Relaxed structures from a DFT study of one H2 molecule in amorphous SiO2 of low density

They can include metastable forms, forms that only their symmetry keeps from distorting, and reference structures, such as a clean host or a free molecule. Many lattices were held, and may come from another functional. Learned potentials proposed many of the starting structures, and made any amorphous part.

A cell of the film with one added H2 (2 H, 72 O and 36 Si atoms), relaxed in r2SCAN+rVV10:
110
Lattice="12.4494 0.5335 -0.5064 0.535 12.3085 0.1234 -0.499 0.114 12.1183" pbc="T T T"
O 5.059 5.564 -0.134
O 7.425 6.507 -0.102
O 11.65 1.929 -0.001
Si 7.814 3.302 0.076
Si 4.303 9.172 0.094
Si 11.611 10.513 0.061
Si 10.807 3.23 0.45
O 9.239 2.828 0.704
O 11.204 6.377 0.676
Si 6.373 5.662 0.816
O 2.949 9.688 0.806
O 10.389 10.084 1.024
O 6.99 4.2 1.146
O 1.26 7.67 1.249
Si 2.085 6.274 1.29
O 5.205 8.561 1.293
O 0.468 10.138 1.517
O 11.507 3.986 1.718
Si 1.724 9.157 1.708
Si 12.021 5.535 1.82
O 1.166 5.14 1.986
O 3.46 6.599 2.095
O 6.055 6.345 2.251
Si 4.846 7.408 2.386
Si 10.321 9.872 2.625
O 8.774 9.588 3.047
O 11.298 8.667 3.076
O 2.17 9.086 3.249
O 11.739 6.117 3.297
O 10.815 11.21 3.422
O 4.658 8.129 3.81
Si 11.717 7.511 4.124
O 3.996 10.67 4.115
O 6.67 10.907 4.063
Si 3.447 9.141 4.23
Si 7.991 10.029 4.395
O 9.555 0.932 4.833
Si 5.297 11.24 4.87
Si 10.418 11.66 4.927
O 4.724 0.527 5.055
O 0.723 7.248 5.279
O 10.614 7.48 5.309
O 7.532 8.762 5.272
O 9.043 10.878 5.313
O 7.059 1.648 5.57
O 2.955 8.658 5.674
O 9.059 3.326 5.777
Si 8.647 1.763 5.87
O 11.593 11.301 5.969
Si 5.639 1.224 6.211
O 5.254 10.453 6.294
Si 1.737 7.877 6.382
O 4.87 2.499 6.832
O 7.577 5.273 6.833
Si 10.235 7.051 6.82
O 10.14 5.439 6.918
Si 7.477 8.478 6.862
Si 8.916 4.403 6.972
O 6.24 7.456 7.125
H 11.974 2.967 7.215
O 0.969 9.009 7.24
Si 12.513 10.8 7.184
O 2.351 6.663 7.267
O 8.883 7.798 7.287
O 8.943 1.216 7.379
O 6.444 12.412 7.493
O 5.22 5.002 7.7
Si 6.008 10.853 7.669
Si 6.47 5.99 7.763
O 11.398 7.453 7.843
O 7.259 9.823 7.76
H 11.811 2.906 7.94
O 2.952 4.032 7.922
Si 4.514 3.58 7.983
O 0.986 11.486 8.287
O 8.812 3.609 8.382
Si 2.423 5.498 8.397
O 11.625 10.278 8.452
Si 8.701 2.032 8.767
O 5.02 10.723 8.93
O 0.925 5.286 8.956
O 7.239 1.638 9.325
O 6.869 6.269 9.304
O 4.962 2.952 9.418
Si -0.072 6.41 9.52
O 3.373 5.979 9.623
O 9.848 1.738 9.835
Si 12.413 9.699 9.76
Si 1.409 11.67 9.86
O 0.699 7.758 9.98
O 2.969 12.077 9.983
Si 5.866 1.818 10.17
Si 4.494 11.55 10.22
O 4.969 0.481 10.327
O 11.651 6.361 10.3
O -0.088 0.417 10.514
O 9.104 6.58 10.618
O 1.154 10.228 10.578
Si 7.612 5.978 10.688
Si 10.956 1.105 10.809
O 7.603 4.366 10.905
O 11.379 9.544 10.998
Si 3.378 6.428 11.162
O 3.535 8.046 11.201
O 10.366 4.376 11.324
Si 10.452 5.988 11.266
O 10.855 12.023 11.435
O 4.51 10.529 11.475
O 6.348 2.23 11.67
O 2.004 5.958 11.903

A cell of the film with one added H2 (2 H, 72 O and 36 Si atoms), relaxed in r2SCAN+rVV10:
110
Lattice="12.4494 0.5335 -0.5064 0.535 12.3085 0.1234 -0.499 0.114 12.1183" pbc="T T T"
O 7.378 6.499 -0.158
O 11.608 1.922 -0.057
Si 7.771 3.293 0.023
Si 4.258 9.166 0.042
Si 11.565 10.507 0.009
Si 10.764 3.221 0.395
O 9.196 2.819 0.65
O 11.156 6.368 0.623
Si 6.328 5.654 0.761
O 2.902 9.68 0.754
O 10.343 10.076 0.971
O 6.947 4.193 1.091
Si 2.039 6.269 1.238
O 1.212 7.663 1.2
O 5.158 8.556 1.242
O 0.422 10.131 1.465
O 11.463 3.977 1.663
Si 1.677 9.151 1.657
Si 11.976 5.526 1.766
O 1.12 5.132 1.931
O 3.414 6.591 2.043
O 6.01 6.338 2.196
Si 4.801 7.4 2.333
Si 10.274 9.864 2.572
O 11.249 8.658 3.026
O 8.727 9.58 2.993
O 11.693 6.108 3.243
O 2.125 9.08 3.197
O 10.769 11.202 3.368
O 4.613 8.12 3.758
O 6.625 10.899 4.013
Si 11.671 7.502 4.072
O 3.951 10.661 4.064
Si 3.402 9.132 4.178
Si 7.946 10.02 4.342
O 9.507 0.922 4.78
Si 5.251 11.231 4.819
Si 10.373 11.651 4.874
O 4.679 0.518 5.004
O 0.677 7.239 5.225
O 7.487 8.752 5.219
O 10.569 7.467 5.258
O 8.998 10.867 5.261
O 7.012 1.64 5.521
O 2.909 8.649 5.622
O 9.015 3.316 5.724
Si 8.601 1.754 5.818
O 11.548 11.29 5.915
Si 5.592 1.215 6.161
O 5.208 10.444 6.243
Si 1.691 7.867 6.328
O 4.822 2.489 6.782
O 7.527 5.262 6.776
Si 10.189 7.04 6.77
Si 7.431 8.468 6.809
Si 8.866 4.394 6.918
O 10.093 5.426 6.87
O 6.192 7.447 7.07
Si 12.466 10.789 7.131
O 2.307 6.653 7.212
O 8.836 7.785 7.234
O 0.923 8.997 7.188
O 8.9 1.207 7.327
O 6.398 12.401 7.441
O 5.17 4.995 7.643
Si 5.962 10.843 7.619
Si 6.421 5.981 7.706
O 7.213 9.813 7.707
O 11.35 7.443 7.794
Si 4.468 3.572 7.932
O 2.904 4.021 7.876
O 0.939 11.474 8.232
O 8.763 3.6 8.328
Si 2.378 5.491 8.345
O 11.578 10.269 8.4
Si 8.653 2.023 8.715
O 0.878 5.279 8.901
O 4.977 10.713 8.881
Si 12.331 6.935 8.963
O 6.824 6.258 9.247
O 7.19 1.627 9.27
O 4.92 2.949 9.367
O 3.326 5.973 9.57
Si 12.366 9.691 9.708
O 9.797 1.73 9.785
Si 1.362 11.661 9.805
O 0.653 7.751 9.928
O 2.922 12.066 9.927
Si 5.82 1.811 10.118
Si 4.447 11.543 10.168
O 4.92 0.477 10.274
O 11.607 6.354 10.25
O -0.138 0.408 10.452
O 1.107 10.22 10.524
H 1.949 3.001 10.594
Si 7.566 5.968 10.633
O 9.059 6.571 10.563
Si 10.911 1.098 10.753
O 7.558 4.357 10.851
O 11.333 9.537 10.946
Si 3.333 6.422 11.109
O 3.493 8.04 11.148
Si 10.406 5.979 11.212
H 1.908 2.723 11.283
O 10.321 4.367 11.269
O 4.463 10.525 11.425
O 10.811 12.016 11.383
O 6.305 2.22 11.618
O 1.957 5.959 11.85
O 4.514 5.67 11.931

A cell of the film with one added H2 (2 H, 72 O and 36 Si atoms), relaxed in r2SCAN+rVV10:
110
Lattice="12.5069 0.0057 0.1266 0.0006 11.9632 -0.1631 0.1262 -0.1593 12.4645" pbc="T T T"
O 10.32 1.176 0.102
Si 12.26 10.34 0.171
O 6.241 5.512 0.269
O 3.658 3.157 0.645
Si 6.983 1.161 0.678
Si 3.836 1.556 0.728
Si 7.494 6.39 0.793
O 0.594 11.517 0.799
O 5.401 1.206 1.11
O 3.255 5.651 1.137
Si 2.499 7.077 1.135
Si 12.119 5.769 1.18
O 0.905 6.731 1.198
O 11.243 9.575 1.174
Si 9.778 1.115 1.647
O 8.551 5.433 1.556
O 2.825 0.915 1.796
O 8.159 1.33 1.778
O 10.876 6.566 1.842
O 7.053 7.551 1.848
O 12.264 4.357 1.976
Si 1.603 11.899 2.016
O 10.15 11.68 2.22
O 10.527 2.32 2.389
O 2.978 7.99 2.367
Si 10.291 10.072 2.394
O 8.802 9.427 2.455
O 2.233 10.527 2.57
Si 9.637 5.917 2.672
Si 11.284 3.585 3.018
Si 7.926 8.198 3.061
O 0.75 0.714 3.303
Si 2.413 9.136 3.355
O 10.172 4.659 3.527
O 8.959 7.05 3.599
O 11.052 9.597 3.73
O 0.984 8.605 3.875
O 12.206 3.068 4.219
O 6.939 8.599 4.27
Si 0.335 1.655 4.538
O 3.411 9.37 4.589
Si 12.164 9.082 4.766
O 11.732 0.885 5.532
O 1.602 2.006 5.472
O 11.656 7.823 5.64
O 12.518 10.342 5.74
Si 6.802 8.946 5.846
O 9.978 10.992 5.817
O 7.422 10.431 6.059
Si 3.738 9.516 6.158
Si 11.466 11.498 6.184
O 5.265 8.999 6.332
O 3.498 11.051 6.634
O 7.686 7.901 6.745
Si 8.758 10.844 6.851
Si 1.756 2.442 7.019
O 2.745 8.611 7.04
O 1.859 4.034 7.19
Si 11.719 7.274 7.163
O 12.301 5.756 7.261
O 3.043 1.612 7.556
O 10.196 7.293 7.691
O 8.584 0.287 7.767
O 11.549 11.771 7.78
O 0.464 2.007 7.906
Si 8.816 8.097 7.915
O 0.253 8.194 7.909
O 9.132 9.69 7.939
Si 3.009 0.047 8.002
Si 1.052 5.173 8
O 2.112 6.381 8.212
Si 1.854 7.985 8.216
O 1.514 11.689 8.408
Si 0.15 0.618 8.675
O 4.001 11.799 9.066
Si 8.394 0.461 9.35
O 8.257 7.613 9.336
O 0.516 4.604 9.44
O 7.924 1.988 9.558
O 2.309 8.632 9.645
O 7.301 11.324 9.664
O 9.7 0.156 10.211
O 12.136 0.953 10.304
O 5.474 1.64 10.393
O 6.624 4.096 10.381
O 6.101 6.704 10.498
Si 4.539 0.334 10.635
Si 6.82 2.517 10.6
H 10.946 8.245 10.571
Si 7.441 7.613 10.707
O 1.067 6.726 10.751
Si 0.722 5.167 10.941
H 10.723 7.7 11.029
Si 1.839 8.086 11.104
Si 6.806 10.684 11.069
O 5.228 10.984 11.126
Si 10.941 0.284 11.204
O 4.294 4.838 11.217
Si 5.841 5.261 11.19
O 7.09 9.119 11.153
O 11.487 10.794 11.451
O 1.86 4.309 11.73
O 3.473 0.801 11.752
O 0.899 9.151 11.837
O 8.271 6.927 11.93
O 7.334 2.229 12.106
O 11.96 5.201 12.086
O 2.975 7.698 12.2
O 7.46 11.517 12.299
Si 3.321 4.375 12.426

A cell of the film with one added H2 (2 H, 72 O and 36 Si atoms), relaxed in r2SCAN+rVV10:
110
Lattice="12.5069 0.0057 0.1266 0.0006 11.9632 -0.1631 0.1262 -0.1593 12.4645" pbc="T T T"
O 10.316 1.188 0.109
Si 12.246 10.348 0.182
O 6.253 5.508 0.261
O 3.652 3.165 0.611
Si 6.976 1.172 0.676
Si 3.827 1.565 0.716
Si 7.498 6.383 0.803
O 0.58 11.525 0.809
O 5.392 1.219 1.103
O 3.256 5.656 1.141
Si 2.489 7.076 1.132
Si 12.113 5.759 1.194
O 0.898 6.722 1.206
O 11.241 9.57 1.187
O 8.55 5.422 1.569
Si 9.768 1.117 1.652
O 2.811 0.939 1.79
O 8.15 1.345 1.779
O 10.874 6.557 1.862
O 7.046 7.536 1.864
O 12.259 4.346 1.989
Si 1.6 11.912 2.017
O 10.128 11.674 2.215
O 10.525 2.309 2.408
O 2.972 8.003 2.352
Si 10.279 10.068 2.399
O 8.793 9.414 2.462
O 2.247 10.544 2.564
Si 9.633 5.906 2.687
Si 11.281 3.576 3.034
Si 7.921 8.185 3.074
O 0.751 0.716 3.314
Si 2.412 9.148 3.345
O 10.167 4.648 3.543
O 8.955 7.04 3.614
O 11.038 9.601 3.739
O 0.978 8.624 3.855
O 12.205 3.066 4.236
O 6.939 8.584 4.288
Si 0.337 1.654 4.552
O 3.405 9.366 4.586
Si 12.16 9.082 4.762
O 11.737 0.881 5.544
O 1.604 2.003 5.485
O 11.666 7.811 5.625
O 12.513 10.334 5.747
O 9.975 10.996 5.818
Si 6.799 8.938 5.862
O 7.421 10.424 6.067
Si 3.732 9.509 6.156
Si 11.464 11.493 6.192
O 5.259 8.995 6.336
O 3.488 11.043 6.634
O 7.674 7.898 6.777
Si 8.758 10.842 6.853
Si 1.757 2.435 7.035
O 2.742 8.599 7.037
Si 11.72 7.264 7.15
O 1.86 4.026 7.208
O 12.303 5.747 7.252
O 3.043 1.602 7.57
O 10.197 7.287 7.675
O 8.581 0.284 7.768
O 11.546 11.764 7.789
O 0.463 1.999 7.92
Si 8.827 8.098 7.926
O 0.249 8.187 7.897
O 9.142 9.69 7.938
Si 3.006 0.035 8.008
Si 1.046 5.168 8.006
O 2.105 6.376 8.224
Si 1.847 7.98 8.213
O 1.512 11.678 8.415
Si 0.149 0.607 8.686
O 4.003 11.778 9.068
Si 8.387 0.464 9.349
O 0.496 4.608 9.444
O 8.31 7.624 9.367
O 7.903 1.988 9.543
O 2.293 8.631 9.643
O 7.303 11.32 9.669
H 9.633 4.33 9.958
O 9.694 0.179 10.215
O 12.139 0.938 10.317
O 5.465 1.631 10.397
O 6.603 4.091 10.368
O 6.133 6.707 10.492
Si 4.535 0.32 10.636
Si 6.807 2.516 10.593
H 9.896 4.554 10.62
O 0.994 6.753 10.746
Si 7.469 7.617 10.723
Si 0.697 5.183 10.942
Si 1.808 8.091 11.099
Si 6.81 10.684 11.076
O 5.23 10.975 11.131
Si 10.932 0.289 11.214
O 4.294 4.873 11.212
Si 5.848 5.269 11.182
O 7.105 9.122 11.166
O 11.454 10.792 11.47
O 3.464 0.787 11.75
O 1.86 4.349 11.719
O 0.89 9.17 11.837
O 8.288 6.934 11.953
O 7.331 2.234 12.098
O 11.948 5.187 12.102
O 2.946 7.68 12.185
O 7.457 11.525 12.305
Si 3.321 4.396 12.414

A cell of the film with one added H2 (2 H, 72 O and 36 Si atoms), relaxed in r2SCAN+rVV10:
110
Lattice="12.5069 0.0057 0.1266 0.0006 11.9632 -0.1631 0.1262 -0.1593 12.4645" pbc="T T T"
O 10.304 1.185 0.109
Si 12.253 10.347 0.201
O 6.256 5.511 0.255
O 3.675 3.174 0.592
Si 6.969 1.171 0.688
Si 3.828 1.574 0.714
Si 7.501 6.383 0.803
O 0.584 11.525 0.827
O 5.385 1.211 1.115
O 3.265 5.657 1.141
Si 2.492 7.074 1.135
Si 12.114 5.755 1.194
O 0.902 6.715 1.211
O 11.249 9.567 1.208
O 8.55 5.421 1.572
Si 9.763 1.116 1.654
O 2.795 0.979 1.788
O 8.146 1.343 1.788
O 10.877 6.554 1.863
O 7.042 7.531 1.866
O 12.26 4.343 1.988
Si 1.613 11.921 2.024
O 10.124 11.673 2.216
O 10.525 2.306 2.408
O 2.973 8.007 2.35
O 8.783 9.414 2.45
Si 10.269 10.067 2.405
O 2.304 10.565 2.548
Si 9.635 5.905 2.688
Si 11.283 3.573 3.033
Si 7.919 8.184 3.072
O 0.762 0.698 3.338
Si 2.418 9.164 3.332
O 10.17 4.647 3.545
O 8.956 7.041 3.612
O 0.957 8.681 3.802
O 11 9.598 3.759
O 12.213 3.062 4.23
O 6.942 8.585 4.289
Si 0.344 1.654 4.56
O 3.39 9.36 4.593
H 1.829 6.204 4.71
Si 12.154 9.093 4.753
H 2.475 6.087 5.063
O 1.608 2.01 5.495
O 11.739 0.892 5.555
O 11.706 7.801 5.611
O 12.499 10.338 5.75
O 9.965 11.022 5.818
Si 6.797 8.944 5.862
O 7.414 10.431 6.068
Si 3.727 9.51 6.159
Si 11.458 11.502 6.197
O 5.255 8.998 6.331
O 3.484 11.045 6.634
O 7.67 7.907 6.783
Si 8.75 10.856 6.853
Si 1.76 2.436 7.046
O 2.746 8.602 7.048
Si 11.731 7.268 7.142
O 1.867 4.027 7.222
O 12.304 5.748 7.258
O 3.044 1.602 7.58
O 10.202 7.303 7.649
O 8.568 0.294 7.776
O 11.544 11.767 7.794
O 0.466 1.999 7.931
Si 8.833 8.109 7.922
O 0.25 8.191 7.899
O 9.142 9.702 7.934
Si 3.005 0.033 8.014
Si 1.048 5.171 8.01
O 2.105 6.38 8.232
Si 1.847 7.984 8.22
O 1.511 11.676 8.421
Si 0.148 0.606 8.692
O 4.002 11.772 9.072
Si 8.39 0.458 9.361
O 0.494 4.612 9.448
O 8.334 7.635 9.37
O 7.926 1.985 9.577
O 2.289 8.637 9.651
O 7.298 11.319 9.674
O 9.698 0.145 10.217
O 12.135 0.932 10.323
O 5.471 1.624 10.394
O 6.611 4.088 10.369
O 6.152 6.707 10.48
Si 4.538 0.316 10.639
Si 6.81 2.513 10.605
O 0.985 6.76 10.749
Si 7.484 7.62 10.722
Si 0.698 5.187 10.944
Si 1.807 8.092 11.105
Si 6.809 10.683 11.082
O 5.228 10.97 11.137
Si 10.93 0.278 11.22
O 4.3 4.889 11.202
Si 5.856 5.273 11.175
O 7.112 9.121 11.17
O 11.46 10.788 11.489
O 1.868 4.358 11.716
O 3.468 0.787 11.751
O 0.897 9.17 11.856
O 8.296 6.935 11.956
O 7.314 2.241 12.117
O 11.949 5.183 12.103
O 2.948 7.673 12.184
O 7.454 11.528 12.309
Si 3.332 4.406 12.406

A cell of the film with one added H2 (2 H, 72 O and 36 Si atoms), relaxed in r2SCAN+rVV10:
110
Lattice="12.5069 0.0057 0.1266 0.0006 11.9632 -0.1631 0.1262 -0.1593 12.4645" pbc="T T T"
Si 3.202 4.535 -0.024
O 10.325 1.157 0.099
Si 12.257 10.341 0.165
O 6.254 5.512 0.268
Si 6.99 1.167 0.67
Si 3.838 1.557 0.729
O 3.63 3.156 0.682
Si 7.5 6.398 0.793
O 0.588 11.523 0.787
O 5.407 1.223 1.101
O 3.272 5.661 1.142
Si 2.501 7.078 1.129
Si 12.122 5.764 1.187
O 0.91 6.724 1.197
O 11.232 9.579 1.164
Si 9.784 1.11 1.645
O 8.559 5.441 1.551
O 2.852 0.864 1.787
O 8.165 1.328 1.773
H 5.3 9.827 1.766
O 10.886 6.567 1.854
O 7.052 7.554 1.853
O 12.268 4.356 1.99
Si 1.591 11.9 2.011
H 5.312 10.486 2.114
O 10.155 11.68 2.231
O 10.533 2.32 2.38
O 2.972 8.009 2.351
Si 10.293 10.07 2.396
O 8.802 9.43 2.468
O 2.159 10.522 2.609
Si 9.639 5.92 2.673
Si 11.277 3.586 3.022
Si 7.925 8.198 3.067
O 0.749 0.768 3.267
Si 2.398 9.127 3.367
O 10.16 4.656 3.526
O 8.96 7.052 3.601
O 11.072 9.582 3.718
O 0.993 8.555 3.911
O 12.181 3.079 4.242
O 6.937 8.585 4.279
Si 0.335 1.669 4.53
O 3.413 9.368 4.587
Si 12.163 9.057 4.771
O 11.752 0.867 5.516
O 1.604 2.02 5.459
O 11.626 7.811 5.646
O 12.516 10.322 5.74
O 9.978 10.998 5.796
Si 6.801 8.938 5.853
O 7.423 10.424 6.056
Si 3.737 9.511 6.157
Si 11.47 11.487 6.172
O 5.263 8.995 6.337
O 3.498 11.046 6.634
O 7.682 7.897 6.761
Si 8.764 10.841 6.837
Si 1.755 2.443 7.011
O 2.743 8.606 7.036
O 1.861 4.033 7.193
Si 11.709 7.262 7.169
O 12.298 5.747 7.268
O 3.04 1.61 7.543
O 10.191 7.277 7.713
O 8.584 0.279 7.761
O 11.546 11.767 7.767
O 0.46 2.003 7.893
Si 8.82 8.1 7.922
O 0.249 8.188 7.901
O 9.152 9.688 7.919
Si 3.007 0.047 7.997
Si 1.052 5.168 8.005
O 2.109 6.379 8.217
Si 1.848 7.982 8.211
O 1.511 11.688 8.4
Si 0.145 0.615 8.664
O 3.998 11.812 9.063
Si 8.392 0.448 9.343
O 0.52 4.597 9.447
O 8.265 7.647 9.355
O 7.934 1.979 9.552
O 2.299 8.632 9.641
O 7.294 11.313 9.656
O 9.695 0.137 10.208
O 12.127 0.948 10.292
O 5.484 1.652 10.381
O 6.647 4.1 10.374
O 6.104 6.697 10.495
Si 4.537 0.356 10.627
Si 6.835 2.52 10.592
O 1.028 6.737 10.744
Si 7.432 7.623 10.714
Si 0.717 5.171 10.946
Si 1.828 8.083 11.098
Si 6.792 10.69 11.068
O 5.218 11.007 11.129
Si 10.939 0.271 11.195
O 4.314 4.807 11.23
Si 5.854 5.253 11.19
O 7.052 9.121 11.164
O 11.49 10.78 11.432
O 3.473 0.836 11.74
O 1.871 4.334 11.735
O 0.901 9.147 11.847
O 8.271 6.946 11.934
O 7.346 2.235 12.1
O 11.961 5.188 12.096
O 2.971 7.681 12.182
O 7.461 11.524 12.289

A cell of the film with one added H2 (2 H, 72 O and 36 Si atoms), relaxed in r2SCAN+rVV10:
110
Lattice="12.5069 0.0057 0.1266 0.0006 11.9632 -0.1631 0.1262 -0.1593 12.4645" pbc="T T T"
O 6.284 5.516 0.239
Si 12.251 10.334 0.166
H 0.494 2.434 0.384
Si 6.994 1.169 0.642
O 3.639 3.169 0.624
Si 3.84 1.569 0.678
Si 7.518 6.408 0.78
O 0.585 11.487 0.818
O 5.408 1.229 1.056
O 3.309 5.673 1.113
Si 2.519 7.08 1.094
O 11.196 9.576 1.135
Si 12.14 5.758 1.186
O 0.932 6.712 1.185
O 8.578 5.453 1.539
Si 9.781 1.116 1.625
O 2.85 0.885 1.737
O 8.161 1.332 1.754
O 7.058 7.554 1.845
O 10.908 6.569 1.853
O 12.28 4.357 2.001
Si 1.614 11.91 2.002
O 10.151 11.689 2.216
O 2.994 8.034 2.296
O 10.532 2.329 2.354
Si 10.281 10.078 2.381
O 8.788 9.445 2.471
O 2.236 10.559 2.611
Si 9.653 5.929 2.665
Si 11.274 3.585 3.019
Si 7.925 8.2 3.062
O 0.776 0.78 3.258
Si 2.426 9.136 3.331
O 10.162 4.66 3.52
O 8.973 7.062 3.591
O 11.075 9.59 3.693
O 1.002 8.577 3.836
O 12.166 3.068 4.241
O 6.933 8.575 4.275
Si 0.348 1.671 4.521
O 3.428 9.328 4.57
Si 12.18 9.054 4.726
O 1.617 2.043 5.443
O 11.781 0.852 5.509
O 11.663 7.792 5.589
O 12.538 10.304 5.713
Si 6.806 8.941 5.847
O 10.003 10.983 5.781
O 7.444 10.421 6.036
Si 3.74 9.506 6.139
Si 11.497 11.469 6.157
O 5.271 9.011 6.336
O 3.483 11.045 6.596
O 7.678 7.898 6.762
Si 8.786 10.836 6.817
Si 1.768 2.448 6.999
O 2.751 8.601 7.024
Si 11.723 7.255 7.118
O 1.877 4.035 7.196
O 12.311 5.741 7.234
O 3.054 1.61 7.522
O 10.201 7.274 7.646
O 8.61 0.279 7.734
O 11.577 11.745 7.752
O 0.473 1.998 7.873
Si 8.838 8.096 7.901
O 0.248 8.189 7.857
O 9.167 9.686 7.904
Si 3.022 0.047 7.971
Si 1.053 5.17 7.993
O 2.105 6.384 8.215
Si 1.842 7.987 8.191
O 1.536 11.695 8.404
Si 0.163 0.611 8.649
O 4.04 11.807 9.016
Si 8.413 0.449 9.316
O 8.326 7.636 9.347
O 0.504 4.605 9.43
O 7.964 1.982 9.524
O 2.274 8.647 9.621
O 7.305 11.325 9.627
O 9.71 0.123 10.185
O 12.131 0.953 10.269
O 5.508 1.655 10.347
O 6.683 4.102 10.344
O 6.149 6.7 10.463
Si 4.561 0.357 10.586
Si 6.86 2.521 10.561
O 0.962 6.769 10.713
Si 7.471 7.628 10.694
Si 0.708 5.192 10.923
Si 6.808 10.695 11.037
Si 1.804 8.086 11.072
O 7.079 9.128 11.122
O 5.233 11.009 11.099
Si 10.948 0.274 11.178
O 4.353 4.82 11.191
Si 5.893 5.258 11.158
O 11.516 10.792 11.421
O 3.484 0.841 11.687
O 1.906 4.401 11.685
O 8.297 6.969 11.931
O 0.904 9.145 11.857
O 7.365 2.232 12.07
O 11.973 5.167 12.099
O 2.962 7.654 12.127
H 0.898 1.818 12.33
O 7.469 11.522 12.267
Si 3.358 4.401 12.397
O 10.44 0.996 12.541

A cell of the film with one added H2 (2 H, 72 O and 36 Si atoms), relaxed in r2SCAN+rVV10:
110
Lattice="12.5069 0.0057 0.1266 0.0006 11.9632 -0.1631 0.1262 -0.1593 12.4645" pbc="T T T"
Si 3.164 4.552 -0.007
O 10.302 1.171 0.129
Si 12.248 10.35 0.197
O 6.218 5.516 0.295
O 3.611 3.149 0.633
Si 6.956 1.153 0.707
Si 3.807 1.551 0.76
Si 7.472 6.39 0.819
O 0.578 11.532 0.819
O 5.375 1.216 1.142
O 3.237 5.649 1.189
Si 12.082 5.763 1.223
O 0.873 6.721 1.234
Si 2.465 7.067 1.156
O 11.249 9.569 1.207
O 8.521 5.432 1.59
Si 9.755 1.103 1.672
O 2.799 0.935 1.847
O 8.135 1.305 1.807
O 10.849 6.566 1.896
O 7.03 7.556 1.87
O 12.224 4.352 2.02
Si 1.573 11.915 2.048
O 10.139 11.67 2.244
O 10.488 2.317 2.414
O 2.949 8.016 2.358
Si 10.282 10.062 2.418
O 8.791 9.419 2.468
O 2.197 10.547 2.618
Si 9.601 5.915 2.71
Si 11.235 3.581 3.054
Si 7.905 8.201 3.082
O 0.697 0.73 3.317
Si 2.389 9.141 3.373
O 10.123 4.652 3.565
O 8.924 7.049 3.635
O 11.029 9.58 3.759
O 0.968 8.595 3.895
O 12.136 3.063 4.268
O 6.924 8.61 4.292
Si 0.288 1.655 4.564
O 3.397 9.347 4.605
Si 12.145 9.058 4.789
O 1.563 2.025 5.474
O 11.713 0.86 5.568
O 11.646 7.787 5.651
O 12.491 10.313 5.772
O 9.952 10.974 5.844
Si 6.789 8.93 5.873
O 7.392 10.419 6.106
Si 3.725 9.468 6.177
Si 11.442 11.472 6.215
O 5.251 8.952 6.353
O 3.488 10.994 6.674
O 7.681 7.885 6.768
Si 8.736 10.832 6.885
Si 1.736 2.415 7.03
O 2.734 8.548 7.046
O 1.847 4.002 7.246
Si 11.709 7.244 7.177
O 12.29 5.725 7.286
O 3.026 1.557 7.506
O 10.188 7.277 7.71
O 8.567 0.279 7.794
O 11.527 11.743 7.811
O 0.45 1.974 7.923
Si 8.811 8.083 7.939
O 0.243 8.167 7.917
Si 2.991 0.015 8.015
Si 1.029 5.143 8.043
O 9.117 9.678 7.969
Si 1.839 7.951 8.234
O 2.091 6.346 8.264
O 1.497 11.661 8.428
Si 0.134 0.589 8.699
O 3.975 11.81 9.092
Si 8.369 0.459 9.375
O 8.266 7.596 9.366
O 0.472 4.596 9.486
O 7.878 1.98 9.579
H 3.036 2.761 9.712
O 2.291 8.613 9.658
O 7.285 11.314 9.688
H 2.429 2.621 10.12
O 9.678 0.172 10.237
O 12.126 0.929 10.33
O 6.579 4.079 10.416
O 5.444 1.618 10.459
O 6.095 6.694 10.512
Si 6.788 2.504 10.639
Si 4.507 0.306 10.674
Si 7.437 7.6 10.729
O 0.946 6.765 10.762
Si 0.658 5.195 10.978
Si 1.795 8.083 11.114
Si 6.784 10.669 11.088
O 5.202 10.944 11.133
Si 10.92 0.278 11.231
Si 5.814 5.261 11.218
O 7.087 9.107 11.171
O 4.262 4.863 11.251
O 11.449 10.782 11.484
O 3.447 0.741 11.81
O 1.816 4.384 11.786
O 0.902 9.18 11.856
O 8.26 6.919 11.957
O 7.324 2.221 12.139
O 11.905 5.199 12.131
O 2.927 7.646 12.195
O 7.419 11.508 12.324
